Relaxed structures: CoAl on InGaAs2(001)

The contact is strained to fit the semiconductor's face, in one or more orientations, and the learned potential PET-MAD chose the terminations. DFT then relaxed each cell, with the semiconductor's middle held.

A periodic cell with two interfaces (Al45As38Co36Ga16In16), relaxed in r2SCAN:
151
Lattice="8.3083 0 0 0 8.3083 0 0.296 -3.4832 39.7597" pbc="T T T"
As 2.077 0 0
As 6.231 0 0
As 2.077 4.154 0
As 6.231 4.154 0
In 2.077 2.077 1.597
In 6.231 2.077 1.597
In 2.077 6.231 1.597
In 6.231 6.231 1.597
As 4.154 2.077 3.195
As 8.308 2.077 3.195
As 4.154 6.231 3.195
As 8.308 6.231 3.195
Ga 4.154 0 4.557
Ga 8.308 0 4.557
Ga 4.154 4.154 4.557
Ga 8.308 4.154 4.557
As 2.077 -0.012 5.934
As 6.231 0.047 5.936
As 6.231 4.1 5.936
As 2.077 4.157 5.934
In 6.231 6.228 7.44
In 2.076 2.071 7.525
In 6.23 2.073 7.646
In 2.077 6.226 7.556
As 4.208 6.221 9.092
As 8.254 6.219 9.092
As 4.087 2.067 9.212
As 8.373 2.066 9.212
Ga 4.192 -0.065 10.529
Ga 8.269 -0.067 10.529
Ga 4.188 4.197 10.533
Ga 8.271 4.195 10.534
As 2.077 -0.714 11.883
As 6.231 0.191 11.925
As 6.229 3.928 11.926
As 2.076 4.865 11.879
As 2.076 2.066 12.149
Al 6.229 2.059 13.926
Al 6.228 -0.714 14.147
Al 6.229 4.839 14.143
Al 0.756 -0.688 14.202
Al 3.393 -0.687 14.202
Al 0.741 2.061 14.192
Al 3.409 2.061 14.193
Al 0.756 4.814 14.198
Al 3.393 4.814 14.198
Co 4.836 3.438 15.55
Co 7.621 3.437 15.55
Co 4.826 6.215 15.541
Co 7.631 6.215 15.541
Co 4.836 0.688 15.551
Co 7.622 0.688 15.551
Co 2.074 0.671 15.699
Co 2.075 3.455 15.697
Co 2.075 6.216 15.673
Al 6.228 -0.699 17.02
Al 6.228 2.061 17.016
Al 6.229 4.824 17.019
Al 0.676 -0.702 17.075
Al 3.473 -0.702 17.075
Al 0.676 2.062 17.073
Al 3.473 2.062 17.073
Al 0.677 4.826 17.074
Al 3.472 4.826 17.074
Co 2.074 0.678 18.519
Co 4.854 0.677 18.495
Co 7.602 0.677 18.494
Co 2.075 3.446 18.524
Co 4.855 3.448 18.499
Co 7.601 3.448 18.497
Co 2.075 6.215 18.51
Co 4.857 6.213 18.488
Co 7.6 6.213 18.487
Al 0.687 -0.711 19.932
Al 3.462 -0.71 19.934
Al 6.228 -0.709 19.932
Al 0.687 2.064 19.935
Al 3.462 2.064 19.937
Al 6.228 2.063 19.935
Al 0.688 4.83 19.936
Al 3.46 4.83 19.938
Al 6.229 4.83 19.936
Co 2.073 0.676 21.346
Co 7.613 0.675 21.349
Co 4.846 0.675 21.354
Co 2.073 3.456 21.374
Co 4.846 3.458 21.382
Co 7.612 3.458 21.377
Co 2.073 6.205 21.368
Co 4.847 6.203 21.379
Co 7.611 6.203 21.373
Al 0.692 -0.721 22.795
Al 3.453 -0.72 22.794
Al 6.233 -0.722 22.796
Al 0.691 2.072 22.796
Al 3.453 2.072 22.794
Al 6.233 2.074 22.797
Al 3.447 4.831 22.847
Al 0.694 4.831 22.855
Al 6.234 4.83 22.855
Co 2.077 0.676 24.173
Co 4.847 0.675 24.183
Co 7.615 0.675 24.178
Co 2.064 -2.076 24.308
Co 4.839 -2.077 24.322
Co 7.626 -2.085 24.328
Co 2.064 3.427 24.309
Co 4.838 3.429 24.323
Co 7.627 3.437 24.329
Al 6.238 -0.651 25.659
Al 0.703 -0.645 25.69
Al 3.444 -0.646 25.677
Al 0.702 1.995 25.692
Al 3.445 1.997 25.678
Al 6.238 2.003 25.658
Al 3.451 4.83 25.726
Al 6.201 4.83 25.73
Al 0.671 4.83 25.901
As 0.613 0.672 27.82
As 3.685 0.671 27.86
As 6.288 0.672 27.907
As 2.326 4.827 27.863
As 6.964 4.829 27.987
In 2.313 -1.278 29.327
In 2.314 2.623 29.327
In 6.489 -1.459 29.576
In 6.49 2.806 29.574
As 0.321 -1.37 31.094
As 4.355 -1.408 31.08
As 0.32 2.713 31.094
As 4.356 2.751 31.079
Ga 4.45 0.672 32.447
Ga 0.309 4.826 32.435
Ga 0.305 0.672 32.492
Ga 4.424 4.826 32.456
As 2.385 0.671 33.846
As 6.521 0.671 33.833
As 2.362 4.825 33.841
As 6.525 4.825 33.813
In 2.373 -1.406 35.437
In 6.527 -1.406 35.437
In 2.373 2.748 35.437
In 6.527 2.748 35.437
As 0.296 -1.406 37.034
As 4.45 -1.406 37.034
As 0.296 2.748 37.034
As 4.45 2.748 37.034
Ga 0.296 0.671 38.397
Ga 4.45 0.671 38.397
Ga 0.296 4.825 38.397
Ga 4.45 4.825 38.397

A periodic cell with two interfaces (Al42As35Co42Ga16In16), relaxed in r2SCAN:
151
Lattice="8.3083 0 0 0 8.3083 0 -4.1616 -3.1054 38.8898" pbc="T T T"
As 2.077 0 0
As 6.231 0 0
As 2.077 4.154 0
As 6.231 4.154 0
In 2.077 2.077 1.597
In 6.231 2.077 1.597
In 2.077 6.231 1.597
In 6.231 6.231 1.597
As 0 2.077 3.195
As 4.154 2.077 3.195
As 0 6.231 3.195
As 4.154 6.231 3.195
Ga 0 0 4.557
Ga 4.154 0 4.557
Ga 0 4.154 4.557
Ga 4.154 4.154 4.557
As 2.077 0.049 5.925
As 6.231 0.049 5.925
As 2.077 4.101 5.924
As 6.231 4.101 5.924
In 2.077 6.228 7.422
In 6.231 6.228 7.422
In 2.077 2.075 7.626
In 6.231 2.075 7.626
As 0 6.226 8.991
As 4.154 6.226 8.991
As 0 2.072 9.273
As 4.154 2.071 9.273
Ga 0 -0.138 10.498
Ga 4.154 -0.138 10.498
Ga 0.001 4.279 10.497
Ga 4.155 4.279 10.497
As 2.077 -0.372 11.94
As 6.231 -0.372 11.94
As 2.079 4.509 11.94
As 6.232 4.509 11.94
Co 2.079 6.223 13.652
Co 6.234 6.222 13.653
Al 0.003 -0.678 13.896
Al 4.157 -0.678 13.899
Co 2.081 0.667 13.945
Co 6.235 0.667 13.945
Al 0.003 2.068 13.872
Al 4.157 2.068 13.874
Co 2.08 3.47 13.946
Co 6.234 3.47 13.945
Al 0.003 4.815 13.897
Al 4.157 4.815 13.898
Al 2.081 -0.714 15.868
Al 6.234 -0.714 15.868
Co 0.003 0.681 15.906
Co 4.157 0.681 15.909
Al 2.08 2.068 15.905
Al 6.234 2.068 15.905
Co 0.003 3.456 15.907
Co 4.157 3.455 15.909
Al 2.081 4.851 15.868
Al 6.234 4.851 15.868
Co 0.004 6.223 15.866
Co 4.157 6.222 15.868
Al 0.004 -0.705 17.875
Al 4.158 -0.704 17.878
Co 2.081 0.679 17.888
Co 6.235 0.679 17.888
Al 0.004 2.068 17.883
Al 4.157 2.068 17.887
Co 2.081 3.458 17.888
Co 6.235 3.457 17.887
Al 0.004 4.842 17.875
Al 4.158 4.841 17.879
Co 2.08 6.222 17.869
Co 6.236 6.222 17.867
Al -2.075 -0.704 19.873
Al 2.082 -0.703 19.876
Co 0.004 0.683 19.87
Co 4.159 0.682 19.878
Al -2.076 2.068 19.875
Al 2.084 2.068 19.877
Co 0.003 3.454 19.869
Co 4.158 3.453 19.876
Al -2.076 4.839 19.873
Al 2.083 4.841 19.877
Co 0.004 6.223 19.869
Co 4.157 6.223 19.875
Al 0.004 -0.696 21.858
Al 4.153 -0.703 21.875
Co -2.074 0.684 21.866
Co 2.084 0.685 21.872
Al 0.007 2.067 21.859
Al 4.155 2.069 21.878
Co -2.077 3.45 21.867
Co 2.083 3.452 21.865
Al 0.002 4.835 21.859
Al 4.153 4.837 21.875
Co -2.078 6.22 21.866
Co 2.079 6.227 21.872
Co 0.014 0.691 23.849
Co 0.009 3.44 23.832
Co -0.007 6.234 23.828
Al -2.087 -0.707 23.853
Al 2.078 -0.687 23.888
Co 4.143 0.681 23.86
Al -2.079 2.062 23.878
Al 2.092 2.067 23.891
Co 4.145 3.455 23.872
Al -2.092 4.829 23.866
Al 2.082 4.845 23.863
Co 4.145 6.219 23.873
Al -0.014 4.842 25.724
Al -0.022 -0.693 25.804
Co -2.203 0.618 25.84
Al 0.075 2.073 25.816
Al 4.107 -0.713 25.87
Co 2.084 0.686 25.95
Al 4.134 2.071 25.893
Co -2.157 3.454 25.912
Co 2.097 3.514 25.891
Al 4.133 4.838 25.928
Co -2.136 6.219 25.877
Co 2.071 6.226 25.9
As -1.514 1.859 27.616
As -1.566 4.885 27.677
As 1.48 4.916 27.742
In 2.02 2.251 28.201
In -2.203 -0.774 28.291
In 2.056 -0.703 28.281
In -2.061 3.225 29.769
As -0.039 -0.925 30.035
As 4.087 -0.968 30.056
As 3.769 3.105 30.283
As 0.41 3.067 30.423
Ga 0.08 5.331 31.518
Ga 4.074 5.293 31.539
Ga 0.009 0.974 31.648
Ga 4.097 1.011 31.594
As -2.075 5.211 32.883
As -2.11 1.037 32.961
As 2.072 1.007 33.019
As 2.072 5.256 32.99
In -2.085 -1.028 34.567
In 2.07 -1.028 34.567
In -2.085 3.126 34.567
In 2.07 3.126 34.567
As -0.008 -1.028 36.164
As 4.147 -1.028 36.164
As -0.008 3.126 36.164
As 4.147 3.126 36.164
Ga -0.008 1.049 37.527
Ga 4.147 1.049 37.527
Ga -0.008 5.203 37.527
Ga 4.147 5.203 37.527

A periodic cell with two interfaces (Al42As32Co43Ga14In16), relaxed in r2SCAN:
147
Lattice="4.1541 4.1541 0 -8.3083 8.3083 0 -2.6716 -1.0416 37.0551" pbc="T T T"
As -2.077 4.154 0
As 2.077 4.154 0
As -6.231 8.308 0
As -2.077 8.308 0
In -2.077 2.077 1.597
In -6.231 6.231 1.597
In -2.077 6.231 1.597
In -6.231 10.385 1.597
As 0 2.077 3.195
As -4.154 6.231 3.195
As 0 6.231 3.195
As -4.154 10.385 3.195
Ga -4.154 4.154 4.557
Ga 0 4.154 4.557
Ga -8.308 8.308 4.557
Ga -4.154 8.308 4.557
As -2.104 4.161 5.95
As 2.085 4.203 5.941
As -6.232 8.287 5.91
As -2.062 8.269 5.916
In -5.82 6.182 7.492
In -2.768 6.245 7.487
In -6.127 10.374 7.496
In -2.197 2.116 7.678
As -3.744 10.03 9.124
Ga -4.673 7.781 9.506
As -0.989 0.551 9.649
Ga 0.861 2.7 9.623
As -3.869 3.409 9.603
As -1.48 5.237 9.649
Al -5.217 4.791 11.439
Al -7.907 7.464 11.401
Co -3.453 9.22 11.448
Co -0.028 1.593 11.544
Al -2.441 1.967 11.483
Co 2.063 3.709 11.525
Co -2.778 4.379 11.483
Co -0.691 6.505 11.499
Al -3.096 6.792 11.489
Al -5.905 9.566 11.499
Al -0.338 4.038 11.575
Co -5.487 7.185 11.575
Al -1.046 0.574 13.499
Al 1.038 2.657 13.501
Co -1.395 2.999 13.508
Al -3.812 3.362 13.485
Co 0.692 5.092 13.51
Al -1.736 5.433 13.489
Co -4.156 5.776 13.492
Al -6.591 6.118 13.453
Co -2.08 7.863 13.473
Al -4.491 8.215 13.47
Co -6.937 8.541 13.492
Co -4.849 10.63 13.471
Al -5.886 9.584 15.448
Co -0.006 1.623 15.48
Al -2.429 1.972 15.474
Co 2.072 3.699 15.479
Al -0.353 4.048 15.468
Co -2.774 4.395 15.476
Al -5.197 4.74 15.454
Co -0.698 6.474 15.473
Al -3.118 6.818 15.454
Co -5.542 7.161 15.456
Al -7.966 7.505 15.452
Co -3.463 9.241 15.455
Al -1.044 0.586 17.446
Al 1.033 2.663 17.446
Co -4.156 5.778 17.442
Al -6.578 6.122 17.429
Co -2.078 7.854 17.443
Al -4.501 8.2 17.428
Co -6.926 8.547 17.432
Co -4.849 10.624 17.433
Co -1.39 3.01 17.454
Al -3.813 3.357 17.453
Co 0.684 5.088 17.453
Al -1.737 5.433 17.453
Co -0.007 1.625 19.414
Al -2.432 1.971 19.44
Co 2.071 3.705 19.413
Al -0.353 4.049 19.441
Co -2.774 4.394 19.432
Al -5.193 4.736 19.432
Co -0.7 6.47 19.439
Al -3.115 6.813 19.434
Co -5.538 7.162 19.397
Al -7.966 7.509 19.409
Co -3.46 9.237 19.398
Al -5.886 9.589 19.406
Al -1.043 0.595 21.407
Al 1.027 2.662 21.401
Co -1.393 3.007 21.399
Al -3.819 3.337 21.434
Co 0.687 5.077 21.419
Co -4.156 5.777 21.4
Al -6.58 6.129 21.374
Co -2.084 7.864 21.421
Al -4.493 8.204 21.375
Co -6.921 8.551 21.358
Co -4.846 10.622 21.356
Al -1.73 5.429 21.45
Co 2.059 3.665 23.336
Co -5.538 7.163 23.325
Al -7.984 7.601 23.329
Al -5.929 9.546 23.349
Co 0.007 1.679 23.391
Al -2.373 1.928 23.439
Al -0.372 4.058 23.445
Co -2.801 4.325 23.371
Al -5.198 4.731 23.433
Al -3.072 6.765 23.427
Co -3.454 9.264 23.367
Co -0.648 6.451 23.463
As -6.649 6.334 25.202
Co -8.989 6.468 25.157
As -4.456 8.142 25.202
As 1.064 2.732 25.292
As -3.824 3.488 25.301
In -0.478 5.15 26.301
In -8.839 8.801 26.271
In -4.856 5.248 27.028
In -4.841 9.707 27.482
As -2.598 1.049 28.103
As -2.506 5.287 28.229
As -7.136 9.274 28.494
As -6.79 5.182 28.759
Ga -2.585 3.112 29.552
Ga 1.4 3.198 29.659
Ga -2.565 7.163 29.866
Ga -6.834 7.328 29.968
As -4.604 3.099 31.105
As -0.618 3.139 31.094
As -9.004 7.265 31.149
As -4.687 7.261 31.18
In -0.595 1.035 32.732
In -4.749 5.19 32.732
In -0.595 5.19 32.732
In -4.749 9.344 32.732
As -2.672 1.035 34.33
As -6.826 5.19 34.33
As -2.672 5.19 34.33
As -6.826 9.344 34.33
Ga -2.672 3.112 35.692
Ga 1.483 3.113 35.692
Ga -6.826 7.267 35.692
Ga -2.672 7.267 35.692
